Relaxed surfaces of Hf3BSe3 (P21/m)

Miller indices refer to the conventional cell with roughly a = 7.5 Å, b = 3.6 Å, c = 10.4 Å, beta = 90.3°. A slab's termination, or an adsorbate's site, needn't be the most stable one. Unless it was free, the lattice is the bulk crystal's, which may come from another functional.

A (001) slab (2 B, 6 Hf and 6 Se atoms), relaxed in RPBE:
14
Lattice="3.6414 0 0 0 7.629 0 0 0 22.9073" pbc="T T F"
Se 0.91 1.034 7.48
Se 0.91 4.891 7.453
Hf 2.731 6.794 7.9
Se 2.731 2.935 10.047
Hf 0.91 5.138 10.179
B 2.731 6.737 10.211
Hf 0.91 0.791 10.272
Hf 2.731 6.871 12.635
B 0.91 0.925 12.697
Hf 2.731 2.524 12.729
Se 0.91 4.727 12.86
Hf 0.91 0.868 15.007
Se 2.731 6.628 15.427
Se 2.731 2.771 15.455

A (001) slab with N added as an adsorbate (4 B, 12 Hf, 1 N and 12 Se atoms), relaxed in RPBE with the first 14 atoms held:
29
Lattice="7.2829 0 0 0 7.629 0 0 0 22.9073" pbc="T T F"
Se 0.91 1.034 6.23
Se 4.552 1.034 6.23
Se 0.91 4.891 6.203
Se 4.552 4.891 6.203
Hf 2.731 6.794 6.65
Hf 6.373 6.794 6.65
Se 2.731 2.935 8.797
Se 6.373 2.935 8.797
Hf 0.91 5.138 8.929
Hf 4.552 5.138 8.929
Hf 0.91 0.791 9.022
Hf 4.552 0.791 9.022
B 2.731 6.737 8.961
B 6.373 6.737 8.961
N 0.91 2.046 11.338
B 0.91 0.6 11.411
Hf 2.773 6.806 11.403
Hf 6.331 6.806 11.403
B 4.552 0.836 11.467
Hf 2.862 2.545 11.509
Hf 6.241 2.545 11.509
Se 0.91 4.848 11.614
Se 4.552 4.719 11.654
Hf 0.91 0.84 13.702
Hf 4.552 0.803 13.79
Se 2.742 2.726 14.232
Se 6.362 2.726 14.232
Se 2.714 6.605 14.246
Se 6.389 6.605 14.246

A (001) slab with H added as an adsorbate (4 B, 1 H, 12 Hf and 12 Se atoms), relaxed in RPBE with the first 14 atoms held:
29
Lattice="7.2829 0 0 0 7.629 0 0 0 22.9073" pbc="T T F"
Se 0.91 1.034 6.23
Se 4.552 1.034 6.23
Se 0.91 4.891 6.203
Se 4.552 4.891 6.203
Hf 2.731 6.794 6.65
Hf 6.373 6.794 6.65
Se 2.731 2.935 8.797
Se 6.373 2.935 8.797
Hf 0.91 5.138 8.929
Hf 4.552 5.138 8.929
Hf 0.91 0.791 9.022
Hf 4.552 0.791 9.022
B 2.731 6.737 8.961
B 6.373 6.737 8.961
Hf 6.373 6.88 11.336
B 0.908 0.911 11.447
B 4.555 0.911 11.447
Hf 2.731 2.503 11.449
Hf 2.731 6.875 11.374
Hf 6.373 2.491 11.48
Se 0.889 4.732 11.631
Se 4.573 4.732 11.631
Hf 0.995 0.874 13.731
Hf 4.467 0.874 13.731
Se 2.731 2.786 14.201
Se 2.731 6.594 14.2
Se 6.373 2.657 14.289
H 6.373 5.385 14.261
Se 6.373 6.808 14.719

A (001) slab with H added as an adsorbate (4 B, 1 H, 12 Hf and 12 Se atoms), relaxed in RPBE with the first 14 atoms held:
29
Lattice="7.2829 0 0 0 7.629 0 0 0 22.9073" pbc="T T F"
Se 0.91 1.034 6.23
Se 4.552 1.034 6.23
Se 0.91 4.891 6.203
Se 4.552 4.891 6.203
Hf 2.731 6.794 6.65
Hf 6.373 6.794 6.65
Se 2.731 2.935 8.797
Se 6.373 2.935 8.797
Hf 0.91 5.138 8.929
Hf 4.552 5.138 8.929
Hf 0.91 0.791 9.022
Hf 4.552 0.791 9.022
B 2.731 6.737 8.961
B 6.373 6.737 8.961
B 0.91 0.921 11.447
Hf 2.727 6.877 11.371
Hf 6.376 6.877 11.371
B 4.552 0.918 11.461
Hf 2.736 2.508 11.462
Hf 6.367 2.508 11.462
Se 0.91 4.726 11.611
Se 4.552 4.724 11.615
Hf 0.91 0.922 13.725
Hf 4.552 0.899 13.754
Se 2.736 2.76 14.225
Se 6.367 2.76 14.225
Se 2.736 6.554 14.234
Se 6.368 6.554 14.234
H 0.91 6.583 14.463

A (001) slab with H added as an adsorbate (4 B, 1 H, 12 Hf and 12 Se atoms), relaxed in RPBE with the first 14 atoms held:
29
Lattice="7.2829 0 0 0 7.629 0 0 0 22.9073" pbc="T T F"
Se 0.91 1.034 6.23
Se 4.552 1.034 6.23
Se 0.91 4.891 6.203
Se 4.552 4.891 6.203
Hf 2.731 6.794 6.65
Hf 6.373 6.794 6.65
Se 2.731 2.935 8.797
Se 6.373 2.935 8.797
Hf 0.91 5.138 8.929
Hf 4.552 5.138 8.929
Hf 0.91 0.791 9.022
Hf 4.552 0.791 9.022
B 2.731 6.737 8.961
B 6.373 6.737 8.961
B 0.91 0.865 11.438
Hf 2.739 6.863 11.386
Hf 6.364 6.863 11.386
B 4.552 0.901 11.451
Hf 2.805 2.51 11.472
Hf 6.298 2.51 11.472
Se 0.91 4.716 11.605
Se 4.552 4.705 11.624
H 0.91 1.963 12.156
Hf 0.91 0.78 13.798
Hf 4.552 0.83 13.765
Se 2.725 2.72 14.221
Se 6.379 2.72 14.221
Se 2.744 6.57 14.195
Se 6.36 6.57 14.195

A (001) slab with OH added as an adsorbate (4 B, 1 H, 12 Hf, 1 O and 12 Se atoms), relaxed in RPBE with the first 14 atoms held:
30
Lattice="7.2829 0 0 0 7.629 0 0 0 22.9073" pbc="T T F"
Se 0.91 1.034 6.23
Se 4.552 1.034 6.23
Se 0.91 4.891 6.203
Se 4.552 4.891 6.203
Hf 2.731 6.794 6.65
Hf 6.373 6.794 6.65
Se 2.731 2.935 8.797
Se 6.373 2.935 8.797
Hf 0.91 5.138 8.929
Hf 4.552 5.138 8.929
Hf 0.91 0.791 9.022
Hf 4.552 0.791 9.022
B 2.731 6.737 8.961
B 6.373 6.737 8.961
B 0.91 0.928 11.445
B 4.552 0.926 11.445
Hf 2.705 6.889 11.406
Hf 6.399 6.889 11.406
Hf 2.694 2.518 11.494
Hf 6.41 2.518 11.494
Se 0.91 4.738 11.625
Se 4.552 4.737 11.571
Hf 4.552 0.879 13.744
Se 2.768 6.604 14.131
Se 6.335 6.603 14.131
Se 2.786 2.833 14.154
Se 6.318 2.833 14.154
Hf 0.911 0.897 14.289
O 0.908 0.962 16.22
H 0.89 1.511 17.012

A (001) slab (4 B, 12 Hf and 12 Se atoms), relaxed in RPBE with the first 14 atoms held:
28
Lattice="7.2829 0 0 0 7.629 0 0 0 22.9073" pbc="T T F"
Se 0.91 1.034 6.23
Se 4.552 1.034 6.23
Se 0.91 4.891 6.203
Se 4.552 4.891 6.203
Hf 2.731 6.794 6.65
Hf 6.373 6.794 6.65
Se 2.731 2.935 8.797
Se 6.373 2.935 8.797
Hf 0.91 5.138 8.929
Hf 4.552 5.138 8.929
Hf 0.91 0.791 9.022
Hf 4.552 0.791 9.022
B 2.731 6.737 8.961
B 6.373 6.737 8.961
Hf 2.731 6.871 11.387
Hf 6.373 6.871 11.387
B 0.91 0.928 11.451
B 4.552 0.928 11.45
Hf 2.731 2.529 11.481
Hf 6.373 2.529 11.482
Se 0.91 4.732 11.616
Se 4.552 4.732 11.615
Hf 0.911 0.871 13.761
Hf 4.552 0.87 13.761
Se 2.732 2.772 14.207
Se 6.372 2.772 14.207
Se 2.731 6.63 14.182
Se 6.373 6.63 14.181

A (001) slab (2 B, 6 Hf and 6 Se atoms), relaxed in r2SCAN:
14
Lattice="3.6101 0 0 0 7.4976 0 0 0 22.794" pbc="T T F"
Se 0.903 4.839 7.434
Se 0.903 1.074 7.475
Hf 2.708 6.721 7.864
Se 2.708 2.926 10.014
Hf 0.903 5.074 10.122
Hf 0.903 0.827 10.23
B 2.708 6.658 10.153
B 0.903 0.951 12.641
Hf 2.708 6.782 12.564
Hf 2.708 2.535 12.672
Se 0.903 4.683 12.78
Hf 0.903 0.889 14.93
Se 2.708 6.536 15.319
Se 2.708 2.771 15.36

A (001) slab with Hf2Se4 beyond the crystal's formula (4 B, 14 Hf and 16 Se atoms), relaxed in r2SCAN:
34
Lattice="3.6101 0 0 0 14.9951 0 0 0 28.5495" pbc="T T F"
Se 2.708 10.052 7.009
Se 2.708 6.494 7.779
Hf 0.903 8.453 7.831
Se 0.903 4.638 10.347
Se 0.903 12.246 10.323
Se 0.903 0.978 10.393
Se 0.903 8.563 10.405
Hf 2.708 6.521 10.542
Hf 2.708 14.125 10.76
Se 2.708 2.809 12.929
Se 2.708 10.318 12.901
Hf 0.903 4.988 12.967
B 2.708 6.562 12.954
Hf 0.903 12.473 13.008
B 2.708 14.048 13.049
Hf 0.903 8.196 13.097
Hf 0.903 0.725 13.154
Hf 2.708 6.661 15.396
B 0.903 8.333 15.5
Hf 2.708 9.908 15.542
Hf 2.708 14.185 15.453
B 0.903 0.824 15.596
Hf 2.708 2.398 15.583
Se 0.903 4.577 15.621
Se 0.903 12.063 15.648
Hf 0.903 8.256 17.789
Hf 0.903 0.865 18.007
Se 2.708 13.818 18.145
Se 2.708 2.748 18.203
Se 2.708 6.408 18.157
Se 2.708 10.135 18.226
Hf 2.708 13.929 20.719
Se 0.903 0.892 20.771
Se 0.903 12.329 21.54

A (001) slab with H added as an adsorbate (4 B, 1 H, 12 Hf and 12 Se atoms), relaxed in r2SCAN with the first 14 atoms held:
29
Lattice="7.2202 0 0 0 7.4976 0 0 0 22.794" pbc="T T F"
Se 0.903 1.074 6.225
Se 4.513 1.074 6.225
Se 0.903 4.839 6.184
Se 4.513 4.839 6.184
Hf 2.708 6.721 6.614
Hf 6.318 6.721 6.614
Se 2.708 2.926 8.764
Se 6.318 2.926 8.764
Hf 0.903 5.074 8.872
Hf 4.513 5.074 8.872
B 2.708 6.658 8.903
B 6.318 6.658 8.903
Hf 0.903 0.827 8.98
Hf 4.513 0.827 8.98
Hf 2.707 6.796 11.285
Hf 6.318 6.784 11.3
B 0.904 0.942 11.385
B 4.511 0.941 11.385
Hf 2.708 2.503 11.418
Hf 6.317 2.516 11.391
Se 0.919 4.683 11.546
Se 4.496 4.683 11.546
Hf 0.805 0.895 13.643
Hf 4.61 0.894 13.643
Se 6.317 2.791 14.109
Se 6.318 6.497 14.095
Se 2.708 2.645 14.192
H 2.708 5.14 14.182
Se 2.707 6.623 14.325

A (001) slab with H added as an adsorbate (4 B, 1 H, 12 Hf and 12 Se atoms), relaxed in r2SCAN with the first 14 atoms held:
29
Lattice="7.2202 0 0 0 7.4976 0 0 0 22.794" pbc="T T F"
Se 0.903 1.074 6.225
Se 4.513 1.074 6.225
Se 0.903 4.839 6.184
Se 4.513 4.839 6.184
Hf 2.708 6.721 6.614
Hf 6.318 6.721 6.614
Se 2.708 2.926 8.764
Se 6.318 2.926 8.764
Hf 0.903 5.074 8.872
Hf 4.513 5.074 8.872
B 2.708 6.658 8.903
B 6.318 6.658 8.903
Hf 0.903 0.827 8.98
Hf 4.513 0.827 8.98
Hf 2.712 6.789 11.306
Hf 6.314 6.789 11.306
B 0.903 0.949 11.389
B 4.513 0.95 11.403
Hf 2.706 2.519 11.399
Hf 6.319 2.519 11.399
Se 0.903 4.676 11.536
Se 4.513 4.676 11.538
Hf 0.903 0.83 13.642
Hf 4.513 0.862 13.671
Se 2.716 6.539 14.088
Se 6.309 6.539 14.088
Se 2.704 2.835 14.169
Se 6.322 2.835 14.169
H 0.903 2.817 14.373

A (001) slab with H added as an adsorbate (4 B, 1 H, 12 Hf and 12 Se atoms), relaxed in r2SCAN with the first 14 atoms held:
29
Lattice="7.2202 0 0 0 7.4976 0 0 0 22.794" pbc="T T F"
Se 0.903 1.074 6.225
Se 4.513 1.074 6.225
Se 0.903 4.839 6.184
Se 4.513 4.839 6.184
Hf 2.708 6.721 6.614
Hf 6.318 6.721 6.614
Se 2.708 2.926 8.764
Se 6.318 2.926 8.764
Hf 0.903 5.074 8.872
Hf 4.513 5.074 8.872
B 2.708 6.658 8.903
B 6.318 6.658 8.903
Hf 0.903 0.827 8.98
Hf 4.513 0.827 8.98
Hf 2.753 6.78 11.306
Hf 6.272 6.78 11.306
B 0.903 0.998 11.384
B 4.513 0.954 11.391
Hf 2.735 2.531 11.424
Hf 6.29 2.531 11.424
Se 0.903 4.675 11.525
Se 4.513 4.695 11.542
H 0.903 7.363 12.026
Hf 4.513 0.903 13.686
Hf 0.903 0.951 13.719
Se 2.719 2.805 14.122
Se 6.307 2.805 14.122
Se 2.703 6.566 14.092
Se 6.322 6.566 14.092

A (001) slab with OH added as an adsorbate (4 B, 1 H, 12 Hf, 1 O and 12 Se atoms), relaxed in r2SCAN with the first 14 atoms held:
30
Lattice="7.2202 0 0 0 7.4976 0 0 0 22.794" pbc="T T F"
Se 0.903 1.074 6.225
Se 4.513 1.074 6.225
Se 0.903 4.839 6.184
Se 4.513 4.839 6.184
Hf 2.708 6.721 6.614
Hf 6.318 6.721 6.614
Se 2.708 2.926 8.764
Se 6.318 2.926 8.764
Hf 0.903 5.074 8.872
Hf 4.513 5.074 8.872
B 2.708 6.658 8.903
B 6.318 6.658 8.903
Hf 0.903 0.827 8.98
Hf 4.513 0.827 8.98
Hf 2.734 6.802 11.339
Hf 6.291 6.802 11.339
B 0.903 0.954 11.388
B 4.513 0.957 11.379
Hf 2.745 2.532 11.437
Hf 6.28 2.532 11.437
Se 0.903 4.695 11.493
Se 4.513 4.696 11.546
Hf 0.903 0.904 13.669
Se 2.674 6.521 14.03
Se 6.351 6.521 14.03
Se 2.658 2.832 14.065
Se 6.367 2.832 14.065
Hf 4.513 0.92 14.206
O 4.512 0.98 16.106
H 4.514 1.417 16.954

A (001) slab (4 B, 12 Hf and 12 Se atoms), relaxed in r2SCAN with the first 14 atoms held:
28
Lattice="7.2202 0 0 0 7.4976 0 0 0 22.794" pbc="T T F"
Se 0.903 1.074 6.225
Se 4.513 1.074 6.225
Se 0.903 4.839 6.184
Se 4.513 4.839 6.184
Hf 2.708 6.721 6.614
Hf 6.318 6.721 6.614
Se 2.708 2.926 8.764
Se 6.318 2.926 8.764
Hf 0.903 5.074 8.872
Hf 4.513 5.074 8.872
B 2.708 6.658 8.903
B 6.318 6.658 8.903
Hf 0.903 0.827 8.98
Hf 4.513 0.827 8.98
Hf 2.708 6.782 11.316
Hf 6.317 6.782 11.316
B 0.903 0.955 11.393
B 4.513 0.955 11.394
Hf 2.708 2.541 11.425
Hf 6.318 2.541 11.425
Se 0.903 4.689 11.535
Se 4.513 4.688 11.536
Hf 0.903 0.89 13.682
Hf 4.513 0.891 13.682
Se 2.707 2.771 14.111
Se 6.318 2.771 14.111
Se 2.708 6.539 14.073
Se 6.317 6.539 14.073

A (001) slab with S added as an adsorbate (4 B, 12 Hf, 1 S and 12 Se atoms), relaxed in r2SCAN with the first 14 atoms held:
29
Lattice="7.2202 0 0 0 7.4976 0 0 0 22.794" pbc="T T F"
Se 0.903 1.074 6.225
Se 4.513 1.074 6.225
Se 0.903 4.839 6.184
Se 4.513 4.839 6.184
Hf 2.708 6.721 6.614
Hf 6.318 6.721 6.614
Se 2.708 2.926 8.764
Se 6.318 2.926 8.764
Hf 0.903 5.074 8.872
Hf 4.513 5.074 8.872
B 2.708 6.658 8.903
B 6.318 6.658 8.903
Hf 0.903 0.827 8.98
Hf 4.513 0.827 8.98
Hf 2.708 6.8 11.314
Hf 6.317 6.791 11.321
B 0.9 0.96 11.419
B 4.515 0.96 11.419
Hf 2.707 2.513 11.385
Hf 6.318 2.542 11.426
Se 0.893 4.679 11.516
Se 4.523 4.679 11.516
Hf 0.947 0.922 13.766
Hf 4.468 0.922 13.766
Se 2.708 6.441 13.932
Se 2.709 3.2 14.026
Se 6.318 2.78 14.126
Se 6.318 6.611 14.079
S 2.703 1.63 15.597

A (001) slab with N added as an adsorbate (4 B, 12 Hf, 1 N and 12 Se atoms), relaxed in r2SCAN with the first 14 atoms held:
29
Lattice="7.2202 0 0 0 7.4976 0 0 0 22.794" pbc="T T F"
Se 0.903 1.074 6.225
Se 4.513 1.074 6.225
Se 0.903 4.839 6.184
Se 4.513 4.839 6.184
Hf 2.708 6.721 6.614
Hf 6.318 6.721 6.614
Se 2.708 2.926 8.764
Se 6.318 2.926 8.764
Hf 0.903 5.074 8.872
Hf 4.513 5.074 8.872
B 2.708 6.658 8.903
B 6.318 6.658 8.903
Hf 0.903 0.827 8.98
Hf 4.513 0.827 8.98
N 0.903 2.004 10.97
Hf 2.756 6.707 11.338
Hf 6.269 6.707 11.338
B 0.903 0.639 11.419
B 4.513 0.86 11.418
Hf 2.786 2.512 11.456
Hf 6.24 2.512 11.456
Se 0.903 4.761 11.538
Se 4.513 4.639 11.567
Hf 0.903 0.743 13.716
Hf 4.513 0.802 13.715
Se 2.688 2.675 14.139
Se 6.338 2.675 14.139
Se 2.723 6.447 14.16
Se 6.302 6.447 14.16
